Relaxed point defects in MoSi (P213)

Each is one defect in a periodic cell, named by the atoms that it adds and removes. Nearby atoms may have rearranged, and its site needn't be the most stable one. Unless it was free, the lattice is the bulk crystal's, which may come from another functional.

One Mo vacancy (Mo31Si32), relaxed in r2SCAN:
63
Lattice="9.7157 0 0 0 9.7157 0 0 0 9.7157" pbc="T T T"
Si 2.928 4.386 0.453
Si 7.781 4.444 0.456
Mo 0.582 5.397 0.501
Mo 5.426 5.392 0.538
Si 2.735 9.348 0.549
Si 7.786 9.276 0.515
Mo 5.397 0.501 0.582
Si 1.799 1.799 1.799
Mo 4.257 7.867 1.807
Si 6.791 1.983 1.925
Mo 4.254 2.966 1.9
Mo 9.138 3.014 1.866
Si 6.769 6.857 1.945
Mo 9.164 7.824 1.923
Si 1.925 6.791 1.983
Si 9.348 0.549 2.735
Si 4.386 0.453 2.928
Si 4.378 5.347 2.899
Si 9.281 5.332 2.879
Mo 1.9 4.254 2.966
Mo 6.747 4.336 2.979
Mo 1.866 9.138 3.014
Mo 6.782 9.229 2.989
Mo 7.867 1.807 4.257
Mo 2.966 1.9 4.254
Mo 2.979 6.747 4.336
Mo 7.852 6.707 4.273
Si 5.345 7.77 4.348
Si 0.453 2.928 4.386
Si 5.347 2.899 4.378
Si 0.456 7.781 4.444
Si 7.77 4.348 5.345
Si 2.899 4.378 5.347
Si 2.879 9.281 5.332
Mo 5.392 0.538 5.426
Mo 0.501 0.582 5.397
Mo 0.538 5.426 5.392
Mo 5.409 5.409 5.409
Si 7.755 9.209 5.358
Mo 4.336 2.979 6.747
Mo 4.273 7.852 6.707
Si 1.983 1.925 6.791
Si 6.857 1.945 6.769
Mo 9.229 2.989 6.782
Si 6.816 6.816 6.816
Mo 9.181 7.862 6.791
Si 1.945 6.769 6.857
Si 4.444 0.456 7.781
Si 9.276 0.515 7.786
Si 4.348 5.345 7.77
Si 9.209 5.358 7.755
Mo 1.923 9.164 7.824
Mo 1.807 4.257 7.867
Mo 6.707 4.273 7.852
Mo 6.791 9.181 7.862
Mo 3.014 1.866 9.138
Mo 7.824 1.923 9.164
Mo 2.989 6.782 9.229
Mo 7.862 6.791 9.181
Si 5.358 7.755 9.209
Si 0.549 2.735 9.348
Si 5.332 2.879 9.281
Si 0.515 7.786 9.276

One Si vacancy (Mo32Si31), relaxed in r2SCAN:
63
Lattice="9.7157 0 0 0 9.7157 0 0 0 9.7157" pbc="T T T"
Si 2.89 4.335 0.467
Si 7.773 4.403 0.482
Mo 5.406 5.401 0.533
Si 2.934 9.272 0.491
Si 7.817 9.269 0.488
Mo 0.65 0.65 0.65
Mo 5.429 0.565 0.553
Mo 0.553 5.429 0.565
Mo 9.133 2.912 1.863
Mo 4.272 2.958 1.93
Si 6.794 6.816 1.944
Mo 4.307 7.824 1.874
Mo 9.156 7.803 1.905
Si 6.792 1.958 1.969
Si 1.969 6.792 1.958
Si 4.335 0.467 2.89
Si 9.272 0.491 2.934
Si 4.402 5.333 2.9
Si 9.247 5.291 2.904
Mo 1.863 9.133 2.912
Mo 1.93 4.272 2.958
Mo 6.723 4.302 2.97
Mo 6.721 9.176 2.971
Mo 2.958 1.93 4.272
Mo 7.824 1.874 4.307
Si 0.467 2.89 4.335
Mo 2.97 6.723 4.302
Mo 7.848 6.733 4.282
Si 5.333 2.9 4.402
Si 0.482 7.773 4.403
Si 5.336 7.755 4.379
Si 2.9 4.402 5.333
Si 7.755 4.379 5.336
Si 2.904 9.247 5.291
Si 7.764 9.233 5.336
Mo 5.401 0.533 5.406
Mo 0.565 0.553 5.429
Mo 0.533 5.406 5.401
Mo 5.407 5.407 5.407
Mo 4.302 2.97 6.723
Mo 9.176 2.971 6.721
Mo 4.282 7.848 6.733
Si 6.816 1.944 6.794
Si 1.958 1.969 6.792
Si 1.944 6.794 6.816
Si 6.807 6.807 6.807
Mo 9.165 7.842 6.756
Si 4.403 0.482 7.773
Si 9.269 0.488 7.817
Mo 1.874 4.307 7.824
Mo 6.733 4.282 7.848
Si 4.379 5.336 7.755
Si 9.233 5.336 7.764
Mo 1.905 9.156 7.803
Mo 6.756 9.165 7.842
Mo 2.912 1.863 9.133
Mo 7.803 1.905 9.156
Si 5.291 2.904 9.247
Mo 2.971 6.721 9.176
Mo 7.842 6.756 9.165
Si 5.336 7.764 9.233
Si 0.491 2.934 9.272
Si 0.488 7.817 9.269
